Relaxed structures from a DFT study of a Si dangling bond (backed by two O and one Si) near the interface of SiO2 on Si(001) (model 2)

They can include metastable forms and reference structures, such as a clean host or a free molecule. Learned potentials proposed many of the starting structures, and made any amorphous part.

A reaction's end (H7O84Si167, charge +1), relaxed in HSE06:
258
Lattice="12.1738 0 0 0 12.1738 0 0.0833 -0.0539 29.9199" pbc="T T T"
H 12.113 8.162 0.071
Si 9.053 6.943 0.223
Si 7.02 10.743 0.543
Si 4.113 5.258 0.686
O 7.843 7.925 0.692
Si 0.941 0.394 0.814
O 8.604 5.572 0.952
Si 10.052 3.004 1.093
O 3.907 6.806 1.094
Si 11.151 7.747 1.105
H 3.529 1.228 1.181
Si 4.918 1.756 1.245
Si 0.012 4.096 1.231
O 2.052 11.425 1.173
Si 10.915 11.633 1.266
O 2.995 9.102 1.915
Si 7.315 8.848 1.954
Si 6.158 0.049 2.224
Si 8.74 4.587 2.248
Si 1.135 2.332 2.289
Si 4.746 3.76 2.381
Si 3.553 7.656 2.438
Si 9.931 1.145 2.486
Si 12.05 6.066 2.477
Si 10.999 9.65 2.478
Si 2.521 10.565 2.476
Si 6.744 4.274 3.546
Si 5.598 8.014 3.528
Si 7.94 0.661 3.64
Si 9.036 9.194 3.63
Si 4.364 11.501 3.627
Si 2.958 3.005 3.676
Si 1.797 6.678 3.711
Si 10.276 5.457 3.835
Si 0.639 10.221 3.84
Si 11.656 1.812 3.872
Si 6.142 6.132 4.902
Si 3.684 1.171 4.977
Si 7.317 2.478 4.993
Si 2.399 4.838 5.049
Si 9.645 7.355 5.049
Si 4.949 9.725 5.032
Si 8.501 11 5.025
Si 0.054 12.11 5.133
Si 10.983 3.652 5.159
Si 1.231 8.432 5.178
Si 5.495 1.834 6.349
Si 4.301 5.485 6.302
Si 1.9 0.571 6.419
Si 9.121 3.034 6.424
Si 7.866 6.71 6.409
Si 11.507 7.891 6.435
Si 3.113 9.103 6.41
Si 6.715 10.372 6.414
Si 10.343 11.546 6.408
Si 0.626 4.275 6.484
Si 6.105 0.024 7.744
Si 4.897 3.669 7.707
Si 3.695 7.275 7.739
Si 9.743 1.198 7.765
Si 1.258 2.407 7.771
Si 8.516 4.877 7.758
Si 12.155 6.093 7.814
Si 7.289 8.54 7.768
Si 10.947 9.734 7.78
Si 2.497 10.933 7.777
Si 7.927 0.595 9.12
Si 11.585 1.796 9.114
Si 3.084 3.046 9.102
Si 6.705 4.253 9.114
Si 10.331 5.467 9.147
Si 1.85 6.717 9.111
Si 5.477 7.924 9.127
Si 9.115 9.134 9.123
Si 0.631 10.343 9.105
Si 4.305 11.589 9.129
Si 2.47 4.881 10.445
Si 3.69 1.233 10.494
Si 7.299 2.404 10.471
Si 10.945 3.615 10.469
Si 6.117 6.101 10.458
Si 9.733 7.324 10.474
Si 1.248 8.542 10.485
Si 4.883 9.763 10.484
Si 8.53 10.953 10.497
Si 0.036 12.15 10.491
Si 1.868 0.591 11.849
Si 9.116 2.985 11.829
Si 0.628 4.245 11.765
Si 4.306 5.478 11.805
Si 7.924 6.733 11.838
Si 11.556 7.955 11.817
Si 5.503 1.821 11.884
Si 3.058 9.191 11.854
Si 6.699 10.37 11.851
Si 10.373 11.548 11.852
Si 1.262 2.45 13.135
Si 8.47 4.846 13.115
Si 12.172 6.094 13.075
Si 3.733 7.335 13.108
Si 9.73 1.168 13.22
Si 4.944 3.692 13.212
Si 7.346 8.575 13.21
Si 11.038 9.756 13.272
Si 2.45 10.974 13.301
Si 6.041 12.14 13.259
Si 1.842 6.747 14.33
Si 10.317 5.356 14.413
Si 11.615 1.833 14.469
Si 3.101 3.034 14.486
Si 5.526 7.944 14.53
Si 7.882 0.537 14.58
Si 6.757 4.316 14.632
Si 9.135 9.257 14.629
Si 0.633 10.41 14.728
Si 4.259 11.519 14.727
Si 10.039 7.326 15.544
Si 2.455 4.953 15.645
Si 7.391 2.425 15.881
Si 10.971 3.606 15.853
Si 1.362 8.447 15.868
Si 12.163 0.172 16.02
Si 3.658 1.282 15.958
Si 6.128 6.193 15.97
Si 4.89 9.605 16.073
Si 8.503 11.015 16.138
Si 0.605 4.527 16.995
Si 4.037 5.981 17.025
O 7.3 6.726 17.063
Si 11.809 7.431 17.06
Si 5.554 1.925 17.214
Si 9.333 2.567 17.214
Si 10.122 0.247 17.255
Si 3.282 8.258 17.279
Si 1.788 0.955 17.352
Si 6.778 9.94 17.474
O 0.072 5.97 17.625
O 5.27 3.271 18.081
O 6.011 0.746 18.23
H 2.152 12.007 18.249
O 11.385 8.342 18.308
Si 7.357 7.759 18.355
Si 1.452 3.036 18.555
O 9.105 3.31 18.674
Si 4.259 4.371 18.702
O 2.981 8.563 18.859
O 8.876 7.712 18.974
Si 6.035 11.52 19.037
O 2.885 3.607 19.105
O 9.774 10.123 19.244
Si 10.194 8.585 19.366
Si 10.45 11.585 19.414
O 6.302 7.251 19.485
O 4.544 11.275 19.622
O 0.443 2.962 19.812
O 12.027 11.585 19.831
O 4.973 4.974 20.01
Si 8.878 3.157 20.278
O 7.081 11.613 20.267
O 7.864 1.929 20.542
Si 2.917 8.306 20.464
Si 5.433 6.412 20.591
O 9.642 0.064 20.651
O 2.31 12.126 20.745
O 10.871 8.372 20.798
O 4.077 7.251 20.9
O 1.409 7.87 20.856
Si 8.109 0.413 21.047
O 10.294 2.848 20.978
O 8.224 4.461 20.978
Si 3.643 11.216 20.964
Si 0.736 12.032 21.132
Si 11.877 2.709 21.221
O 3.218 9.687 21.224
Si 12.147 7.792 21.616
O 0.162 1.246 21.707
O 11.777 6.234 21.755
H 7.45 9.307 21.756
O 6.341 6.03 21.881
H 7.487 8.737 22.234
O 4.529 11.706 22.207
Si 7.319 4.791 22.299
O 0.623 10.921 22.262
O 0.107 3.747 22.369
H 7.926 0.267 22.489
O 6.524 3.445 22.744
Si 12.012 5.213 22.969
O 12.172 8.573 23.041
Si 12.185 10.128 23.51
O 8.23 5.21 23.574
O 4.955 1.548 23.736
O 1.139 5.737 23.74
Si 4.581 -0.016 23.756
O 10.696 10.704 23.786
O 10.789 5.295 24.001
Si 6.082 2.638 24.083
O 3.126 11.868 24.397
Si 9.406 4.786 24.615
O 5.702 11.37 24.593
O 9.536 3.175 24.741
O 7.321 1.866 24.8
O 0.975 10.362 24.794
O 8.194 10.618 24.784
O 5.596 6.335 24.966
O 6.31 8.86 24.968
Si 9.714 11.079 25.018
O 5.444 3.719 25.085
O 3.217 5.216 25.051
O 9.643 0.526 25.189
Si 1.634 5.388 25.222
Si 6.709 10.376 25.348
Si 8.819 1.904 25.429
Si 2.356 10.919 25.448
Si 4.728 5.084 25.513
O 0.961 3.969 25.657
Si 6.029 7.583 25.897
O 3.302 9.683 25.881
O 9.178 5.462 26.07
O 1.247 6.619 26.201
O 10.303 10.188 26.227
O 2.887 2.399 26.575
O 7.356 7.23 26.744
Si 1.368 2.891 26.802
O 2.069 11.714 26.818
O 0.423 1.554 26.858
O 4.835 7.889 26.938
O 8.752 2.189 27.015
O 6.637 10.548 26.974
O 4.733 5.143 27.127
H 3.614 2.627 27.161
Si 8.263 6.013 27.287
Si 3.712 8.982 27.288
O 11.997 8.499 27.508
Si 1.068 7.427 27.593
Si 11.105 9.868 27.581
Si 0.88 0.207 27.67
O 7.3 4.795 27.772
O 2.404 8.288 27.929
O 11.975 11.201 27.88
O 5.415 2.906 28.101
O 1.179 3.677 28.184
Si 5.766 4.494 28.165
O 5.467 0.28 28.292
O 4.401 10.036 28.32
Si 5.807 10.858 28.358
O 9.284 0.148 28.522
Si 8.86 1.708 28.538
O 9.131 6.579 28.537
O 0.9 6.272 28.734
O 9.98 9.778 28.766
Si 5.844 1.659 29.054
O 1.295 0.693 29.162
O 7.438 1.793 29.292
Si 1.306 4.794 29.317
O 9.845 2.648 29.409
O 5.482 5.115 29.619
Si 9.386 11.085 29.596
O 2.862 4.759 29.807
